Relaxed surfaces of Ca5Ta4O15 (P-3c1)

Miller indices refer to the conventional cell with roughly a = 5.5 Å, c = 23.5 Å. A slab's termination, or an adsorbate's site, needn't be the most stable one. Unless it was free, the lattice is the bulk crystal's, which may come from another functional.

A (0001) slab with OH added as an adsorbate (10 Ca, 1 H, 31 O and 8 Ta atoms, net moment 1 μB), relaxed in r2SCAN with the first 39 atoms held:
50
Lattice="5.4839 0 0 -2.742 4.7492 0 0 0 37.4008" pbc="T T F"
Ca 0 3.166 6.87
O 1.638 0.306 7.148
O 4.4 1.266 7.148
O 2.188 3.178 7.148
Ta 0 0 7.981
Ca 2.742 1.583 8.794
O 0.349 1.531 9.42
O -1.591 3.681 9.42
O 1.242 4.286 9.42
Ta 0 3.166 10.42
Ca 0 0 11.641
O 2.742 0 11.641
O -1.371 2.375 11.641
O 1.371 2.375 11.641
Ta 2.742 1.583 12.861
O 1.5 0.463 13.861
O 4.333 1.068 13.861
O 2.393 3.219 13.861
Ca 0 3.166 14.357
Ta 0 0 15.286
O 0.525 1.605 16.121
O -1.614 3.493 16.121
O 1.09 4.401 16.121
Ca 2.742 1.583 17.021
Ca 0 3.166 17.88
O 3.832 0.348 18.78
O 1.128 1.257 18.78
O 3.266 3.144 18.78
Ta 0 0 19.614
Ca 2.742 1.583 20.543
O -0.349 1.531 21.04
O 1.591 3.681 21.04
O -1.242 4.286 21.04
Ta 0 3.166 22.04
Ca 0 0 23.26
O 2.742 0 23.26
O -1.371 2.375 23.26
O 1.371 2.375 23.26
Ta 2.742 1.583 24.481
O 3.991 0.442 25.46
O 1.187 1.109 25.542
O 3.132 3.231 25.489
Ca -0.006 3.173 26.107
Ta 2.731 4.712 26.909
O -0.685 1.572 27.663
O 1.652 3.46 27.756
O -1.146 4.475 27.842
Ca 2.687 1.604 28.449
H -0.803 3.144 29.212
O -0.981 2.342 29.749

A (0001) slab (10 Ca, 30 O and 8 Ta atoms), relaxed in r2SCAN with the first 39 atoms held:
48
Lattice="5.4839 0 0 -2.742 4.7492 0 0 0 37.4008" pbc="T T F"
Ca 0 3.166 6.87
O 1.638 0.306 7.148
O 4.4 1.266 7.148
O 2.188 3.178 7.148
Ta 0 0 7.981
Ca 2.742 1.583 8.794
O 0.349 1.531 9.42
O -1.591 3.681 9.42
O 1.242 4.286 9.42
Ta 0 3.166 10.42
Ca 0 0 11.641
O 2.742 0 11.641
O -1.371 2.375 11.641
O 1.371 2.375 11.641
Ta 2.742 1.583 12.861
O 1.5 0.463 13.861
O 4.333 1.068 13.861
O 2.393 3.219 13.861
Ca 0 3.166 14.357
Ta 0 0 15.286
O 0.525 1.605 16.121
O -1.614 3.493 16.121
O 1.09 4.401 16.121
Ca 2.742 1.583 17.021
Ca 0 3.166 17.88
O 3.832 0.348 18.78
O 1.128 1.257 18.78
O 3.266 3.144 18.78
Ta 0 0 19.614
Ca 2.742 1.583 20.543
O -0.349 1.531 21.04
O 1.591 3.681 21.04
O -1.242 4.286 21.04
Ta 0 3.166 22.04
Ca 0 0 23.26
O 2.742 0 23.26
O -1.371 2.375 23.26
O 1.371 2.375 23.26
Ta 2.742 1.583 24.481
O 3.938 0.455 25.536
O 1.169 1.114 25.538
O 3.122 3.182 25.537
Ca -0.001 3.166 26.171
Ta 5.483 0 26.953
O -0.545 1.569 27.789
O 1.654 3.495 27.789
O -1.113 4.436 27.79
Ca 2.741 1.584 27.997
